Relaxed structures from a DFT study of the reaction O-H* + ZrCl4 → O-ZrCl3* + HCl (first ligand exchange) on hydroxylated monoclinic HfO2(-111), with 2.3 terminal OH and 2.3 bridging OH per nm²

They can include metastable forms and reference structures, such as a clean host or a free molecule. Learned potentials proposed many of the starting structures, and made any amorphous part.

A slab (Cl3H11Hf36O78Zr), relaxed in r2SCAN+rVV10 with the first 45 atoms held:
129
Lattice="11.8704 0 0 -4.9449 11.0328 0 0 0 27.5" pbc="T T F"
H 5.751 0.775 6.004
H 0.148 4.439 6
H 6.411 8.122 6.001
O 6.536 0.742 6.556
O 0.933 4.409 6.553
O 7.196 8.091 6.554
H 7.313 2.317 6.789
H 1.708 5.995 6.787
H -3.897 9.674 6.787
O 7.827 3.063 7.194
O 2.221 6.74 7.193
O -3.384 10.418 7.194
O 10.59 0.437 7.717
O 4.985 4.115 7.717
O -0.62 7.793 7.717
O 4.18 0.523 7.891
O -1.425 4.201 7.891
O 4.84 7.878 7.891
O 1.743 1.992 8.309
Hf 9.5 2.307 8.263
O 8.008 5.67 8.308
Hf 3.895 5.984 8.263
O 2.403 9.348 8.307
Hf -1.71 9.662 8.263
Hf 6.26 0.164 8.485
O 8.253 0.694 8.528
Hf 3.756 2.563 8.468
Hf 0.655 3.841 8.484
O 2.648 4.372 8.528
Hf -1.849 6.241 8.467
Hf 6.92 7.519 8.484
O -2.957 8.05 8.527
Hf 4.416 9.918 8.467
Hf 0.508 0.409 8.787
Hf 6.774 4.087 8.787
Hf 1.168 7.764 8.787
O 5.817 2.116 9.188
O 0.213 5.793 9.187
O 6.478 9.47 9.187
O -0.556 2.245 9.378
O 5.71 5.923 9.378
O 0.104 9.6 9.378
O 8.502 3.201 9.728
O 2.897 6.879 9.728
O -2.708 10.556 9.728
O 3.71 2.784 10.449
O -1.897 6.456 10.427
O 4.352 10.123 10.431
O 6.613 0.165 10.799
O 1.026 3.827 10.804
O 7.271 7.498 10.77
O 0.2 0.302 10.935
O 6.47 3.969 10.947
O 0.87 7.664 10.943
Hf 5.472 1.992 11.323
Hf -0.098 5.656 11.293
Hf 6.15 9.324 11.285
Hf -0.266 2.285 11.533
Hf 5.996 5.954 11.547
O 4.214 0.41 11.598
O -1.385 4.097 11.569
O 4.881 7.768 11.602
Hf 0.397 9.645 11.563
O 9.615 1.685 11.686
Hf 8.519 3.507 11.737
O 4.03 5.353 11.711
O -1.571 9.038 11.702
Hf -2.703 10.844 11.746
Hf 2.904 7.183 11.764
Hf 8.36 0.106 11.982
Hf 2.78 3.788 12.032
Hf -2.85 7.474 11.969
O 8.035 5.479 12.333
O 1.771 1.787 12.353
O 2.421 9.162 12.375
O 1.639 5.641 12.507
O -3.983 9.291 12.474
O 7.229 1.95 12.555
O -1.061 6.667 12.836
O 5.203 10.355 12.834
O 4.562 2.922 12.94
O -0.272 2.59 13.548
O 5.995 6.247 13.568
O 0.422 10.009 13.602
O 8.852 3.559 13.887
O 3.199 7.233 13.933
O -2.451 10.827 13.899
O 8.039 0.007 14.1
O 2.423 3.696 14.106
O -3.189 7.329 14.062
Hf 1.448 1.686 14.477
Hf 7.74 5.385 14.49
Hf 2.118 9.082 14.57
Hf 7.676 1.982 14.707
O 0.009 5.09 14.735
O 6.25 8.749 14.707
Hf 1.997 5.631 14.812
Hf -1.112 6.883 14.795
Hf -3.647 9.263 14.792
Hf 5.165 10.563 14.794
O 6.534 3.774 14.859
O 0.232 0.096 14.989
Hf 4.498 3.265 14.97
Hf -1.225 3.509 15.031
Hf 5.004 7.16 15.037
O 0.896 7.476 14.997
Hf -0.715 10.761 15.059
O 5.706 1.385 15.259
O 9.697 1.586 15.328
O -1.544 8.884 15.314
O 3.258 1.641 15.362
O 4.07 5.285 15.398
O -2.335 5.342 15.564
O 3.94 9.037 15.585
O 0.425 2.721 16.082
O 6.693 6.387 16.08
O 1.163 10.112 16.161
H 0.95 3.464 16.49
H 7.21 7.112 16.518
O 1.719 5.006 16.722
O -3.894 8.694 16.711
O 7.698 1.789 16.846
H 8.567 1.672 17.244
H 2.481 4.931 17.304
H -3.154 8.759 17.322
Zr 6.039 0.666 17.366
Cl 4.92 3.009 17.64
Cl -1.275 10.878 17.69
Cl 2.188 11.007 19.353

A slab (Cl3H11Hf36O78Zr), relaxed in r2SCAN+rVV10 with the first 45 atoms held:
129
Lattice="11.8704 0 0 -4.9449 11.0328 0 0 0 27.5" pbc="T T F"
H 5.751 0.775 6.004
H 0.148 4.439 6
H 6.411 8.122 6.001
O 6.536 0.742 6.556
O 0.933 4.409 6.553
O 7.196 8.091 6.554
H 7.313 2.317 6.789
H 1.708 5.995 6.787
H -3.897 9.674 6.787
O 7.827 3.063 7.194
O 2.221 6.74 7.193
O -3.384 10.418 7.194
O 10.59 0.437 7.717
O 4.985 4.115 7.717
O -0.62 7.793 7.717
O 4.18 0.523 7.891
O -1.425 4.201 7.891
O 4.84 7.878 7.891
O 1.743 1.992 8.309
Hf 9.5 2.307 8.263
O 8.008 5.67 8.308
Hf 3.895 5.984 8.263
O 2.403 9.348 8.307
Hf -1.71 9.662 8.263
Hf 6.26 0.164 8.485
O 8.253 0.694 8.528
Hf 3.756 2.563 8.468
Hf 0.655 3.841 8.484
O 2.648 4.372 8.528
Hf -1.849 6.241 8.467
Hf 6.92 7.519 8.484
O -2.957 8.05 8.527
Hf 4.416 9.918 8.467
Hf 0.508 0.409 8.787
Hf 6.774 4.087 8.787
Hf 1.168 7.764 8.787
O 5.817 2.115 9.188
O 0.213 5.793 9.187
O 6.478 9.47 9.187
O -0.555 2.245 9.378
O 5.71 5.923 9.378
O 0.105 9.6 9.378
O 8.502 3.201 9.728
O 2.897 6.879 9.728
O -2.708 10.556 9.728
O 3.711 2.784 10.449
O -1.897 6.456 10.427
O 4.352 10.122 10.431
O 6.612 0.164 10.799
O 1.026 3.827 10.803
O 7.271 7.499 10.77
O 0.2 0.302 10.935
O 6.47 3.969 10.946
O 0.87 7.664 10.942
Hf 5.471 1.991 11.323
Hf -0.098 5.656 11.293
Hf 6.15 9.324 11.286
Hf -0.266 2.285 11.533
Hf 5.996 5.955 11.547
O 4.214 0.41 11.598
O -1.385 4.096 11.569
O 4.88 7.768 11.602
Hf 0.396 9.644 11.562
O 9.615 1.685 11.685
Hf 8.518 3.508 11.736
O 4.03 5.353 11.712
O -1.572 9.037 11.701
Hf -2.704 10.844 11.746
Hf 2.903 7.183 11.764
Hf 8.36 0.107 11.981
Hf 2.78 3.787 12.032
Hf -2.85 7.473 11.969
O 8.035 5.479 12.333
O 1.771 1.788 12.353
O 2.421 9.161 12.375
O 1.638 5.641 12.507
O -3.984 9.292 12.475
O 7.23 1.95 12.553
O -1.061 6.667 12.835
O 5.202 10.354 12.834
O 4.562 2.921 12.941
O -0.273 2.589 13.548
O 5.994 6.249 13.568
O 0.421 10.008 13.602
O 8.853 3.558 13.887
O 3.198 7.232 13.933
O -2.451 10.827 13.899
O 8.038 0.008 14.099
O 2.423 3.696 14.106
O -3.189 7.328 14.061
Hf 1.448 1.686 14.478
Hf 7.739 5.385 14.49
Hf 2.117 9.081 14.569
Hf 7.677 1.982 14.707
O 0.008 5.089 14.733
O 6.25 8.749 14.707
Hf 1.997 5.629 14.81
Hf -1.111 6.882 14.794
Hf -3.647 9.263 14.792
Hf 5.164 10.563 14.793
O 6.533 3.774 14.858
O 0.231 0.096 14.988
Hf 4.498 3.264 14.971
Hf -1.226 3.509 15.031
Hf 5.003 7.161 15.037
O 0.895 7.476 14.997
Hf -0.715 10.759 15.06
O 5.705 1.387 15.26
O 9.695 1.585 15.329
O -1.544 8.883 15.315
O 3.257 1.639 15.363
O 4.07 5.285 15.398
O -2.335 5.343 15.564
O 3.939 9.038 15.583
O 0.426 2.721 16.082
O 6.692 6.388 16.08
O 1.163 10.113 16.158
H 0.952 3.464 16.49
H 7.21 7.111 16.518
O 1.717 5.001 16.719
O -3.895 8.694 16.711
O 7.696 1.794 16.846
H 8.564 1.675 17.244
H 2.477 4.931 17.305
H -3.158 8.762 17.324
Zr 6.038 0.668 17.364
Cl 4.916 3.009 17.64
Cl -1.274 10.879 17.692
Cl 2.194 11.013 19.349
